Relaxed structures: P4/mmm MnIr(101) on Fd-3m LuRh2(111)

1 cell of MnIr(101) on 1 of LuRh2(111), with [1-1-1] along [10-1]; the film is strained by +0.2% and −4.2% in the plane and +2.2% along its normal. The learned potential PET-MAD placed the film on the substrate, for up to three pairs of terminations. DFT then relaxed up to 6 Å on each side of the interface, with the rest of the substrate held and the rest of the film rigid, and the same atoms of each slab alone.

The interface (12 Ir, 6 Lu, 12 Mn and 12 Rh atoms), relaxed in r2SCAN+rVV10:
42
Lattice="5.2251 0 0 -2.6126 4.5251 0 0 0 38.4" pbc="T T F"
Lu 2.609 1.504 7.07
Rh 2.607 4.519 7.366
Lu 0.001 3.01 8.169
Rh 1.293 0.747 9.554
Rh 3.931 0.742 9.559
Rh 2.618 3.03 9.555
Lu 0 3.016 11.263
Rh 2.613 1.51 11.679
Lu 0 0 12.24
Rh 2.589 0.02 13.841
Rh 1.299 2.25 13.824
Rh 3.893 2.255 13.812
Lu 2.586 4.518 15.45
Rh -0.019 3.007 15.91
Lu 2.566 1.494 16.876
Rh -1.36 3.744 18.049
Rh 1.262 3.759 18.018
Rh -0.065 1.486 18.053
Mn 1.266 2.239 20.211
Mn -0.05 4.514 20.212
Ir 2.562 4.506 20.23
Ir 3.862 2.24 20.252
Mn -0.133 1.444 22.427
Ir 2.478 1.439 22.416
Mn -1.437 3.701 22.429
Ir 1.185 3.71 22.426
Ir 1.084 0.637 24.619
Mn 3.694 0.638 24.619
Ir -0.22 2.9 24.623
Mn 2.389 2.897 24.618
Mn 0.997 2.099 26.806
Ir 3.61 2.099 26.806
Mn -0.309 4.362 26.806
Ir 2.304 4.362 26.806
Mn -0.433 1.273 29.029
Ir 2.179 1.273 29.029
Mn -1.74 3.535 29.029
Ir 0.873 3.535 29.029
Ir 0.749 0.447 31.251
Mn 3.361 0.447 31.251
Ir -0.558 2.71 31.251
Mn 2.055 2.71 31.251

The strained slab of P4/mmm MnIr(101) alone (12 Ir and 12 Mn atoms), relaxed in r2SCAN+rVV10:
24
Lattice="5.2251 0 0 -2.6126 4.5251 0 0 0 25.6" pbc="T T F"
Mn 1.123 2.154 7.268
Mn -0.183 4.417 7.268
Ir 3.747 2.16 7.392
Ir 2.441 4.422 7.392
Mn -0.249 1.358 9.53
Ir 2.357 1.359 9.542
Mn -1.555 3.62 9.53
Ir 1.05 3.622 9.542
Ir 0.964 0.551 11.73
Mn 3.574 0.553 11.72
Ir -0.342 2.814 11.73
Mn 2.268 2.816 11.72
Mn 0.861 2.007 13.911
Ir 3.474 2.007 13.911
Mn -0.445 4.27 13.911
Ir 2.168 4.27 13.911
Mn -0.569 1.181 16.133
Ir 2.043 1.181 16.133
Mn -1.875 3.444 16.133
Ir 0.737 3.444 16.133
Ir 0.613 0.355 18.356
Mn 3.225 0.355 18.356
Ir -0.693 2.618 18.356
Mn 1.919 2.618 18.356

The interface (12 Ir, 6 Lu, 12 Mn and 12 Rh atoms), relaxed in r2SCAN+rVV10:
42
Lattice="5.2251 0 0 -2.6126 4.5251 0 0 0 38.4" pbc="T T F"
Rh 1.294 0.748 7.126
Rh 3.933 0.746 7.125
Rh 2.613 3.035 7.128
Lu -0.001 3.014 8.314
Rh 2.613 1.508 9.177
Lu 2.612 4.523 9.601
Rh -1.293 2.27 11.258
Rh 1.299 2.268 11.264
Rh 0.001 4.514 11.261
Lu 0 0 12.86
Rh -0.01 3.022 13.418
Lu 2.625 1.501 13.856
Rh 0.026 1.476 15.509
Rh 1.346 3.762 15.51
Rh -1.307 3.77 15.565
Lu 2.652 1.484 17.049
Rh 5.155 0.039 17.829
Lu 0.005 3.011 17.862
Mn 2.114 1.787 20.126
Ir -0.491 1.729 20.161
Mn -1.755 4.021 20.173
Ir 0.864 4.074 20.164
Mn 0.74 2.581 22.32
Ir 2.053 0.316 22.358
Mn 4.667 0.314 22.393
Ir 3.358 2.576 22.358
Mn -0.649 3.383 24.54
Ir 0.657 1.121 24.555
Mn 3.265 1.123 24.553
Ir 1.963 3.382 24.555
Ir -0.749 1.932 26.736
Mn 1.863 1.932 26.736
Mn -2.056 4.195 26.736
Ir 0.557 4.195 26.736
Ir 1.739 0.496 28.958
Mn 4.351 0.496 28.958
Mn 0.433 2.758 28.958
Ir 3.045 2.758 28.958
Ir 0.308 1.322 31.18
Mn 2.921 1.322 31.18
Mn -0.998 3.584 31.18
Ir 1.615 3.584 31.18

The interface (12 Ir, 6 Lu, 12 Mn and 12 Rh atoms), relaxed in r2SCAN+rVV10:
42
Lattice="5.2251 0 0 -2.6126 4.5251 0 0 0 38.4" pbc="T T F"
Rh -2.604 4.523 6.894
Lu 0.002 3.005 7.404
Rh 1.31 0.738 8.978
Rh 3.924 0.755 8.973
Rh 2.605 3.012 8.966
Lu 0.001 3.009 10.566
Rh 2.615 1.505 11.105
Lu 2.613 4.518 11.593
Rh 2.613 0 13.238
Rh -1.306 2.263 13.238
Rh 1.306 2.263 13.238
Lu 5.204 0.021 14.794
Rh -0.025 2.993 15.406
Lu 2.54 1.537 15.771
Rh -1.572 3.798 17.389
Rh -0.252 1.502 17.77
Lu 1.058 3.756 17.907
Rh 2.358 1.502 18.401
Mn 1.634 0.355 20.438
Ir 4.239 0.482 20.368
Ir 0.394 2.631 20.395
Mn 2.999 2.761 20.42
Mn 1.598 3.485 22.544
Mn 0.29 1.208 22.589
Ir 2.905 1.216 22.599
Ir -1.005 3.473 22.61
Mn -1.107 2.018 24.787
Ir 1.507 2.02 24.774
Ir -2.411 4.281 24.773
Mn 0.206 4.282 24.78
Mn 1.41 0.568 26.963
Ir 4.023 0.568 26.963
Ir 0.104 2.831 26.963
Mn 2.717 2.831 26.963
Mn -0.02 1.394 29.185
Ir 2.592 1.394 29.185
Ir -1.327 3.657 29.185
Mn 1.286 3.657 29.185
Ir 1.162 2.22 31.407
Mn 3.774 2.22 31.407
Mn -0.145 4.483 31.407
Ir 2.468 4.483 31.407
